Relaxed structures: Fm-3m Pt(111) on P21/m Ir4Si5(100)

14 cells of Pt(111) on 2 of Ir4Si5(100), with [2-31] along [010]; the film is strained by −1.9% and −3.2% in the plane and +3.6% along its normal. The learned potential PET-MAD placed the film on the substrate, for up to three pairs of terminations. DFT then relaxed up to 6 Å on each side of the interface, with the rest of the substrate held and the rest of the film rigid, and the same atoms of each slab alone.

The interface (32 Ir, 84 Pt and 40 Si atoms), relaxed in r2SCAN+rVV10:
156
Lattice="7.2229 0 0 0 12.3462 0 0 0 38.4" pbc="T T F"
Si 0.902 3.706 7.004
Si 4.513 3.706 7.004
Ir 2.706 5.266 7.436
Ir 6.318 5.266 7.436
Si 0.903 9.146 7.61
Si 4.514 9.146 7.61
Ir 2.711 2.436 8.273
Ir 6.322 2.436 8.273
Ir 2.707 7.917 8.4
Ir 6.318 7.917 8.4
Ir 2.708 10.738 8.498
Ir 6.32 10.738 8.498
Si 0.902 6.217 8.73
Si 4.513 6.217 8.73
Si 2.708 4.369 9.536
Si 6.319 4.369 9.536
Si 2.708 0.534 9.659
Si 6.32 0.534 9.659
Si 0.903 2.467 9.843
Si 4.515 2.467 9.843
Si 0.904 11.123 9.863
Si 4.516 11.123 9.863
Si 2.708 9.22 10.456
Si 6.319 9.22 10.456
Ir 0.902 7.502 10.776
Ir 4.513 7.502 10.776
Ir 0.901 4.699 10.897
Ir 4.512 4.699 10.897
Ir 0.9 0.6 11.404
Ir 4.512 0.6 11.404
Si 2.708 6.4 11.925
Si 6.319 6.4 11.925
Ir 0.901 10.073 11.941
Ir 4.512 10.073 11.941
Si 0.903 2.802 12.398
Si 4.514 2.802 12.398
Si 6.317 11.579 12.65
Si 2.707 11.579 12.668
Ir 2.702 4.313 13.246
Ir 6.322 4.327 13.241
Si 0.91 7.983 13.19
Si 4.522 7.982 13.187
Ir 2.711 1.437 13.73
Ir 6.315 1.447 13.712
Ir 2.707 9.705 14.216
Ir 6.312 9.692 14.189
Ir 2.726 6.886 14.329
Ir 6.337 6.867 14.364
Si 0.915 5.115 14.738
Si 4.506 5.108 14.71
Si 2.704 11.9 15.249
Si 6.326 11.889 15.198
Si 2.703 3.249 15.329
Si 6.31 3.27 15.316
Si 0.892 1.506 15.363
Si 4.518 1.478 15.377
Si 0.885 10.045 15.563
Si 4.521 10.034 15.561
Si 6.286 8.193 16.289
Si 2.698 8.252 16.293
Ir 4.435 6.358 16.749
Ir 0.877 3.493 16.76
Ir 4.514 3.458 16.756
Ir 1.079 6.393 16.78
Ir 0.87 12.047 16.818
Ir 4.556 11.997 16.824
Ir 0.826 9.025 17.637
Si 2.741 4.99 17.677
Si 6.387 5.41 17.707
Ir 4.485 9.045 17.673
Si 6.318 10.709 18.033
Si 2.708 10.834 17.987
Pt 0.484 1.391 18.954
Pt 5.167 2.259 19.108
Pt 2.555 3.094 19.102
Pt 3.109 0.505 19.203
Pt 4.622 4.906 19.349
Pt 7.205 3.971 19.427
Pt 2.012 5.78 19.71
Pt 6.738 6.666 19.7
Pt 0.996 11.115 19.656
Pt 5.657 12.107 19.712
Pt 4.132 7.486 19.806
Pt 6.199 9.261 19.893
Pt 1.609 8.371 20.021
Pt 3.62 10.204 19.997
Pt 2.063 1.624 21.552
Pt 6.698 2.465 21.749
Pt 4.122 3.366 21.67
Pt 1.546 4.192 21.909
Pt 6.187 5.077 21.934
Pt 4.606 0.797 21.989
Pt 3.626 5.963 22.029
Pt 0.017 12.261 21.977
Pt 5.693 7.751 22.14
Pt 2.566 11.396 22.11
Pt 1.033 6.842 22.175
Pt 3.13 8.652 22.223
Pt 0.523 9.588 22.175
Pt 5.176 10.502 22.186
Pt 0.971 2.75 24.218
Pt 5.607 3.615 24.241
Pt 1.501 0.169 24.331
Pt 6.145 1.027 24.313
Pt 3.539 1.906 24.269
Pt 3.037 4.483 24.302
Pt 0.45 5.353 24.376
Pt 5.109 6.236 24.375
Pt 2.547 7.131 24.424
Pt 7.188 8.038 24.425
Pt 4.627 8.935 24.436
Pt 2.041 9.839 24.434
Pt 6.687 10.734 24.42
Pt 4.083 11.63 24.413
Pt 3 0.384 26.69
Pt 0.421 1.266 26.69
Pt 5.064 2.147 26.69
Pt 2.485 3.029 26.69
Pt 7.128 3.911 26.69
Pt 4.548 4.793 26.69
Pt 1.969 5.675 26.69
Pt 6.612 6.557 26.69
Pt 4.032 7.439 26.69
Pt 1.453 8.32 26.69
Pt 6.096 9.202 26.69
Pt 3.516 10.084 26.69
Pt 0.937 10.966 26.69
Pt 5.58 11.848 26.69
Pt 4.55 0.675 29.026
Pt 1.971 1.557 29.026
Pt 6.614 2.439 29.026
Pt 4.034 3.321 29.026
Pt 1.455 4.202 29.026
Pt 6.098 5.084 29.026
Pt 3.518 5.966 29.026
Pt 0.939 6.848 29.026
Pt 5.582 7.73 29.026
Pt 3.003 8.612 29.026
Pt 0.423 9.494 29.026
Pt 5.066 10.376 29.026
Pt 2.487 11.257 29.026
Pt 7.13 12.139 29.026
Pt 1.456 0.09 31.405
Pt 6.099 0.972 31.405
Pt 3.52 1.854 31.405
Pt 0.94 2.736 31.405
Pt 5.584 3.617 31.405
Pt 3.004 4.499 31.405
Pt 0.424 5.381 31.405
Pt 5.068 6.263 31.405
Pt 2.488 7.145 31.405
Pt 7.131 8.027 31.405
Pt 4.552 8.909 31.405
Pt 1.972 9.79 31.405
Pt 6.615 10.672 31.405
Pt 4.036 11.554 31.405

The slab of P21/m Ir4Si5(100) alone (32 Ir and 40 Si atoms), relaxed in r2SCAN+rVV10:
72
Lattice="7.2229 0 0 0 12.3462 0 0 0 25.6" pbc="T T F"
Si 0.902 3.706 7.252
Si 4.513 3.706 7.252
Ir 2.706 5.266 7.685
Ir 6.318 5.266 7.685
Si 0.903 9.146 7.858
Si 4.514 9.146 7.858
Ir 2.711 2.436 8.521
Ir 6.322 2.436 8.521
Ir 2.707 7.917 8.648
Ir 6.318 7.917 8.648
Ir 2.708 10.738 8.746
Ir 6.32 10.738 8.746
Si 0.902 6.217 8.979
Si 4.513 6.217 8.979
Si 2.708 4.369 9.784
Si 6.319 4.369 9.784
Si 2.708 0.534 9.907
Si 6.32 0.534 9.907
Si 0.903 2.467 10.091
Si 4.515 2.467 10.091
Si 0.904 11.123 10.111
Si 4.516 11.123 10.111
Si 2.708 9.22 10.704
Si 6.319 9.22 10.704
Ir 0.902 7.502 11.024
Ir 4.513 7.502 11.024
Ir 0.901 4.699 11.145
Ir 4.512 4.699 11.145
Ir 0.9 0.6 11.652
Ir 4.512 0.6 11.652
Si 2.708 6.4 12.173
Si 6.319 6.4 12.173
Ir 0.901 10.073 12.189
Ir 4.512 10.073 12.189
Si 0.903 2.802 12.647
Si 4.514 2.802 12.647
Si 2.707 11.57 12.903
Si 6.318 11.573 12.926
Ir 6.319 4.337 13.444
Ir 2.708 4.316 13.463
Si 0.881 7.99 13.456
Si 4.534 7.99 13.456
Ir 2.707 1.444 13.952
Ir 6.319 1.418 13.976
Ir 6.319 9.748 14.448
Ir 2.707 9.691 14.506
Ir 2.708 6.904 14.563
Ir 6.319 6.885 14.647
Si 0.922 5.171 14.909
Si 4.494 5.171 14.909
Si 2.707 11.902 15.417
Si 6.319 3.244 15.47
Si 2.707 3.258 15.543
Si 6.319 11.92 15.56
Si 0.916 1.481 15.674
Si 4.499 1.481 15.673
Si 0.86 10.009 15.82
Si 4.554 10.01 15.82
Si 2.707 8.265 16.677
Ir 0.854 3.625 16.869
Ir 4.561 3.625 16.869
Si 6.319 7.756 16.869
Ir 1.123 6.438 17
Ir 4.291 6.438 17
Ir 1.032 11.949 17.107
Ir 4.383 11.949 17.106
Si 6.319 5.356 17.647
Si 2.707 4.958 17.884
Ir 0.696 9.186 17.931
Ir 4.718 9.186 17.931
Si 6.319 10.984 18.244
Si 2.707 10.428 18.265

The strained slab of Fm-3m Pt(111) alone (84 Pt atoms), relaxed in r2SCAN+rVV10:
84
Lattice="7.2229 0 0 0 12.3462 0 0 0 25.6" pbc="T T F"
Pt 1.387 0.175 6.946
Pt 6.031 1.057 6.946
Pt 3.451 1.938 6.946
Pt 0.872 2.82 6.946
Pt 5.515 3.702 6.946
Pt 2.935 4.584 6.946
Pt 0.356 5.466 6.946
Pt 4.999 6.348 6.946
Pt 2.419 7.23 6.946
Pt 7.063 8.111 6.946
Pt 4.483 8.993 6.946
Pt 1.903 9.875 6.946
Pt 6.547 10.757 6.946
Pt 3.967 11.639 6.946
Pt 3.377 0.543 9.314
Pt 0.797 1.425 9.314
Pt 5.441 2.307 9.314
Pt 2.861 3.189 9.314
Pt 0.281 4.071 9.314
Pt 4.925 4.953 9.314
Pt 2.345 5.834 9.314
Pt 6.988 6.716 9.314
Pt 4.409 7.598 9.314
Pt 1.829 8.48 9.314
Pt 6.472 9.362 9.314
Pt 3.893 10.244 9.314
Pt 1.313 11.126 9.314
Pt 5.957 12.007 9.314
Pt 0.935 0.07 11.651
Pt 5.578 0.952 11.651
Pt 2.998 1.834 11.651
Pt 0.419 2.716 11.651
Pt 5.062 3.597 11.651
Pt 2.482 4.479 11.651
Pt 7.126 5.361 11.651
Pt 4.546 6.243 11.651
Pt 1.967 7.125 11.651
Pt 6.61 8.007 11.651
Pt 4.03 8.889 11.651
Pt 1.451 9.771 11.651
Pt 6.094 10.652 11.651
Pt 3.514 11.534 11.651
Pt 3.021 0.457 14.013
Pt 0.441 1.339 14.013
Pt 5.085 2.221 14.013
Pt 2.505 3.103 14.013
Pt 7.148 3.984 14.013
Pt 4.569 4.866 14.013
Pt 1.989 5.748 14.013
Pt 6.632 6.63 14.013
Pt 4.053 7.512 14.013
Pt 1.473 8.394 14.013
Pt 6.116 9.276 14.013
Pt 3.537 10.158 14.013
Pt 0.957 11.039 14.013
Pt 5.601 11.921 14.013
Pt 4.571 0.748 16.349
Pt 1.991 1.63 16.349
Pt 6.634 2.512 16.349
Pt 4.055 3.394 16.349
Pt 1.475 4.276 16.349
Pt 6.119 5.158 16.349
Pt 3.539 6.04 16.349
Pt 0.959 6.921 16.349
Pt 5.603 7.803 16.349
Pt 3.023 8.685 16.349
Pt 0.443 9.567 16.349
Pt 5.087 10.449 16.349
Pt 2.507 11.331 16.349
Pt 7.15 12.213 16.349
Pt 1.477 0.163 18.728
Pt 6.12 1.045 18.728
Pt 3.54 1.927 18.728
Pt 0.961 2.809 18.728
Pt 5.604 3.691 18.728
Pt 3.024 4.573 18.728
Pt 0.445 5.455 18.728
Pt 5.088 6.336 18.728
Pt 2.508 7.218 18.728
Pt 7.152 8.1 18.728
Pt 4.572 8.982 18.728
Pt 1.992 9.864 18.728
Pt 6.636 10.746 18.728
Pt 4.056 11.628 18.728
